Relaxed structures: Pm-3m CsBr(110) on P-4m2 Si3Ge(110) [diamond structure (100)]

6 cells of CsBr(110) on 5 of Si3Ge(110), with [1-10] along [2-21]; the film is strained by +1.4% and −4.2% in the plane and +0.9% along its normal. The learned potential PET-MAD placed the film on the substrate, for up to three pairs of terminations. DFT then relaxed up to 6 Å on each side of the interface, with the rest of the substrate held and the rest of the film rigid, and the same atoms of each slab alone.

The interface (36 Br, 36 Cs, 45 Ge, 20 H and 135 Si atoms), relaxed in r2SCAN+rVV10:
272
Lattice="-10.9406 5.496 0 -5.4703 -10.9919 0 0 0 57.6" pbc="T T F"
H -6.041 -8.744 7.066
H -13.23 -4.947 7.071
H -7.76 -4.947 7.071
H -11.511 -3.248 7.066
H -6.041 -3.248 7.066
H -13.23 0.549 7.071
H -7.76 0.549 7.071
H -2.289 0.549 7.071
H -11.511 2.248 7.066
H -6.041 2.248 7.066
Si -6.902 -9.588 7.938
Si -12.373 -4.092 7.938
Si -6.902 -4.092 7.938
Si -12.373 1.404 7.938
Si -6.902 1.404 7.938
H -10.165 -6.224 8.318
H -4.695 -6.224 8.318
H -10.165 -0.728 8.318
H -4.695 -0.728 8.318
H -10.165 4.768 8.318
H -8.977 -7.43 8.452
H -14.447 -1.934 8.452
H -8.977 -1.934 8.452
H -3.507 -1.934 8.452
H -8.977 3.562 8.452
Ge -5.541 -10.918 9.3
Ge -11.011 -5.422 9.3
Ge -5.541 -5.422 9.3
Ge -11.011 0.074 9.3
Ge -5.541 0.074 9.3
Si -8.165 -8.279 9.358
Si -13.635 -2.783 9.358
Si -8.165 -2.783 9.358
Si -2.695 -2.783 9.358
Si -8.165 2.713 9.358
Si -12.286 -6.89 10.672
Si -6.815 -6.89 10.672
Si -15.063 -4.094 10.672
Si -9.592 -4.094 10.672
Si -4.122 -4.094 10.672
Si -12.286 -1.394 10.672
Si -6.815 -1.394 10.672
Si -1.345 -1.394 10.672
Si -9.592 1.402 10.672
Si -4.122 1.402 10.672
Ge -13.682 -5.499 12.036
Ge -8.211 -5.499 12.036
Ge -2.741 -5.499 12.036
Ge -8.211 -0.003 12.036
Ge -2.741 -0.003 12.036
Si -10.934 -8.237 12.052
Si -5.463 -8.237 12.052
Si -10.934 -2.741 12.052
Si -5.463 -2.741 12.052
Si -10.934 2.755 12.052
Si -6.842 -9.584 13.407
Si -9.567 -6.902 13.417
Si -4.097 -6.902 13.417
Si -12.312 -4.088 13.407
Si -6.842 -4.088 13.407
Si -9.567 -1.406 13.417
Si -4.097 -1.406 13.417
Si -12.312 1.408 13.407
Si -6.842 1.408 13.407
Si -9.567 4.09 13.417
Si -8.205 -8.244 14.78
Ge -10.941 -5.496 14.78
Ge -5.47 -5.496 14.78
Si -13.676 -2.748 14.78
Si -8.205 -2.748 14.78
Si -2.735 -2.748 14.78
Ge -10.941 0 14.78
Ge -5.47 0 14.78
Ge 0 0 14.78
Si -8.205 2.748 14.78
Si -12.308 -6.897 16.148
Si -6.838 -6.897 16.148
Si -15.043 -4.095 16.148
Si -9.573 -4.095 16.148
Si -4.103 -4.095 16.148
Si -12.308 -1.401 16.148
Si -6.838 -1.401 16.148
Si -1.368 -1.401 16.148
Si -9.573 1.401 16.148
Si -4.103 1.401 16.148
Si -5.47 -8.244 17.516
Ge -13.676 -5.496 17.516
Ge -8.205 -5.496 17.516
Ge -2.735 -5.496 17.516
Si -10.941 -2.748 17.516
Si -5.47 -2.748 17.516
Ge -8.205 0 17.516
Ge -2.735 0 17.516
Si -10.941 2.748 17.516
Si -5.47 2.748 17.516
Si -6.838 -9.591 18.883
Si -9.573 -6.897 18.883
Si -4.103 -6.897 18.883
Si -12.308 -4.095 18.883
Si -6.838 -4.095 18.883
Si -9.573 -1.401 18.883
Si -4.103 -1.401 18.883
Si -12.308 1.401 18.883
Si -6.838 1.401 18.883
Si -9.573 4.095 18.883
Si -8.205 -8.244 20.251
Ge -10.941 -5.496 20.251
Ge -5.47 -5.496 20.251
Si -13.676 -2.748 20.251
Si -8.205 -2.748 20.251
Si -2.735 -2.748 20.251
Ge -10.941 0 20.251
Ge -5.47 0 20.251
Ge 0 0 20.251
Si -8.205 2.748 20.251
Si -12.308 -6.897 21.618
Si -6.838 -6.897 21.618
Si -15.043 -4.095 21.618
Si -9.573 -4.095 21.618
Si -4.103 -4.095 21.618
Si -12.308 -1.401 21.618
Si -6.838 -1.401 21.618
Si -1.368 -1.401 21.618
Si -9.573 1.401 21.618
Si -4.103 1.401 21.618
Si -5.47 -8.244 22.986
Ge -13.676 -5.496 22.986
Ge -8.205 -5.496 22.986
Ge -2.735 -5.496 22.986
Si -10.941 -2.748 22.986
Si -5.47 -2.748 22.986
Ge -8.205 0 22.986
Ge -2.735 0 22.986
Si -10.941 2.748 22.986
Si -5.47 2.748 22.986
Si -6.838 -9.591 24.353
Si -9.573 -6.897 24.353
Si -4.103 -6.897 24.353
Si -12.308 -4.095 24.353
Si -6.838 -4.095 24.353
Si -9.573 -1.401 24.353
Si -4.103 -1.401 24.353
Si -12.308 1.401 24.353
Si -6.838 1.401 24.353
Si -9.573 4.095 24.353
Si -8.205 -8.244 25.721
Ge -10.941 -5.496 25.721
Ge -5.47 -5.496 25.721
Si -13.676 -2.748 25.721
Si -8.205 -2.748 25.721
Si -2.735 -2.748 25.721
Ge -10.941 0 25.721
Ge -5.47 0 25.721
Ge 0 0 25.721
Si -8.205 2.748 25.721
Si -4.091 -4.096 27.029
Si -4.132 1.429 27.049
Si -12.338 -6.887 27.144
Si -6.841 -6.873 27.149
Si -9.498 -4.17 27.122
Si -15.065 -4.057 27.081
Si -12.245 -1.474 27.099
Si -6.876 -1.363 27.101
Si -1.344 -1.434 27.111
Si -9.639 1.467 27.076
Ge -13.687 -0.057 28.332
Ge -2.809 -0.037 28.348
Si -5.516 -2.811 28.381
Ge -8.344 0.041 28.417
Si -5.412 -8.17 28.495
Ge -13.758 -5.443 28.507
Si -10.832 -2.838 28.484
Si -5.471 2.714 28.483
Si -10.962 2.74 28.596
Ge -8.129 -5.485 28.664
Si -6.862 -9.624 29.674
Si -4.156 -1.402 29.778
Si -12.366 1.238 29.815
Si -6.95 1.405 29.801
Si -4.102 -6.726 29.91
Si -12.322 -4.069 29.855
Si -9.527 -1.443 29.884
Si -9.593 -6.986 29.962
Si -6.695 -4.002 30.017
Si -9.636 4.181 29.999
Si -6.184 -0.545 30.884
Si -3.272 -3.431 30.994
Si -13.257 -2.265 31.035
Ge -11.353 -0.485 31.132
Ge -11.324 -5.811 31.207
Si -7.871 3.093 31.19
Si -8.533 -8.728 31.255
Si -7.764 -2.271 31.262
Ge -0.433 -0.198 31.349
Ge -5.069 -5.102 31.506
Si -2.518 -1.396 31.719
Si -6.234 -8.799 31.877
Ge -4.239 0.26 31.997
Si -11.389 -7.779 32.432
Si -11.998 -1.926 32.96
Br -13.137 -0.706 34.702
Cs -9.181 -0.498 34.854
Cs -4.044 -3.028 35.029
Cs -5.808 -6.776 35.075
Br -5.655 0.156 35.142
Br -11.255 2.741 35.191
Br -9.293 -7.425 35.32
Br -14.725 -4.458 35.257
Cs -10.973 -4.412 35.274
Br -7.512 -3.644 35.314
Cs -1.912 0.48 35.299
Cs -7.748 3.278 35.454
Br -4.711 -5.027 38.128
Br -10.296 -2.236 38.127
Cs -13.892 -2.727 38.236
Cs -6.62 -1.794 38.215
Br -2.977 -1.358 38.231
Cs -12.062 0.954 38.197
Br -6.577 -8.665 38.276
Br -12.081 -5.946 38.332
Cs -8.387 -5.483 38.274
Br -8.459 1.357 38.268
Cs -4.778 1.835 38.263
Cs -10.287 4.621 38.268
Br -9.339 -7.308 41.279
Cs -5.693 -6.85 41.279
Br -14.81 -4.56 41.279
Cs -11.163 -4.102 41.279
Br -7.516 -3.644 41.279
Cs -3.869 -3.186 41.279
Br -12.986 -0.896 41.279
Cs -9.339 -0.438 41.279
Br -5.693 0.02 41.279
Cs -2.046 0.478 41.279
Br -11.163 2.768 41.279
Cs -7.516 3.226 41.279
Br -6.604 -8.681 44.325
Br -12.075 -5.934 44.325
Cs -8.428 -5.476 44.325
Br -4.781 -5.018 44.325
Cs -13.898 -2.728 44.325
Br -10.251 -2.27 44.325
Cs -6.604 -1.812 44.325
Br -2.957 -1.354 44.325
Cs -12.075 0.936 44.325
Br -8.428 1.394 44.325
Cs -4.781 1.852 44.325
Cs -10.251 4.6 44.325
Br -9.347 -7.312 47.383
Cs -5.682 -6.842 47.379
Br -14.817 -4.564 47.383
Cs -11.152 -4.094 47.379
Br -7.523 -3.648 47.383
Cs -3.859 -3.178 47.379
Br -12.994 -0.9 47.383
Cs -9.329 -0.43 47.379
Br -5.7 0.016 47.383
Cs -2.035 0.486 47.379
Br -11.17 2.764 47.383
Cs -7.505 3.234 47.379
Br -6.606 -8.683 50.422
Br -12.076 -5.935 50.422
Cs -8.429 -5.475 50.413
Br -4.783 -5.019 50.422
Cs -13.899 -2.727 50.413
Br -10.253 -2.271 50.422
Cs -6.605 -1.811 50.413
Br -2.959 -1.355 50.422
Cs -12.075 0.937 50.413
Br -8.43 1.393 50.422
Cs -4.782 1.853 50.413
Cs -10.252 4.601 50.413

The strained slab of Pm-3m CsBr(110) alone (36 Br and 36 Cs atoms), relaxed in r2SCAN+rVV10:
72
Lattice="-10.9406 5.496 0 -5.4703 -10.9919 0 0 0 28.8" pbc="T T F"
Br -9.352 -7.298 6.782
Cs -5.698 -6.849 6.789
Br -14.81 -4.565 6.779
Cs -11.174 -4.099 6.8
Br -7.522 -3.637 6.784
Cs -3.874 -3.183 6.789
Br -12.992 -0.893 6.769
Cs -9.346 -0.428 6.792
Br -5.693 0.025 6.78
Cs -2.044 0.476 6.8
Br -11.172 2.773 6.785
Cs -7.519 3.22 6.787
Br -6.604 -8.681 9.81
Br -12.077 -5.935 9.818
Cs -8.438 -5.475 9.825
Br -4.783 -5.021 9.811
Cs -13.895 -2.733 9.823
Br -10.256 -2.264 9.818
Cs -6.607 -1.818 9.825
Br -2.963 -1.352 9.815
Cs -12.082 0.937 9.828
Br -8.435 1.397 9.818
Cs -4.778 1.85 9.831
Cs -10.255 4.598 9.829
Br -9.338 -7.314 12.888
Cs -5.691 -6.856 12.888
Br -14.808 -4.566 12.888
Cs -11.161 -4.108 12.888
Br -7.514 -3.65 12.888
Cs -3.867 -3.192 12.888
Br -12.985 -0.902 12.888
Cs -9.338 -0.444 12.888
Br -5.691 0.014 12.888
Cs -2.044 0.472 12.888
Br -11.161 2.762 12.888
Cs -7.514 3.22 12.888
Br -6.603 -8.688 15.934
Br -12.073 -5.94 15.934
Cs -8.426 -5.482 15.934
Br -4.779 -5.024 15.934
Cs -13.896 -2.734 15.934
Br -10.249 -2.276 15.934
Cs -6.603 -1.818 15.934
Br -2.956 -1.36 15.934
Cs -12.073 0.93 15.934
Br -8.426 1.388 15.934
Cs -4.779 1.846 15.934
Cs -10.249 4.594 15.934
Br -9.345 -7.318 18.992
Cs -5.68 -6.848 18.988
Br -14.815 -4.57 18.992
Cs -11.151 -4.1 18.988
Br -7.522 -3.654 18.992
Cs -3.857 -3.184 18.988
Br -12.992 -0.906 18.992
Cs -9.327 -0.436 18.988
Br -5.698 0.01 18.992
Cs -2.034 0.48 18.988
Br -11.168 2.758 18.992
Cs -7.504 3.228 18.988
Br -6.604 -8.689 22.031
Br -12.075 -5.941 22.031
Cs -8.427 -5.481 22.021
Br -4.781 -5.025 22.031
Cs -13.897 -2.733 22.021
Br -10.251 -2.277 22.031
Cs -6.604 -1.817 22.021
Br -2.958 -1.361 22.031
Cs -12.074 0.931 22.021
Br -8.428 1.387 22.031
Cs -4.78 1.847 22.021
Cs -10.25 4.595 22.021
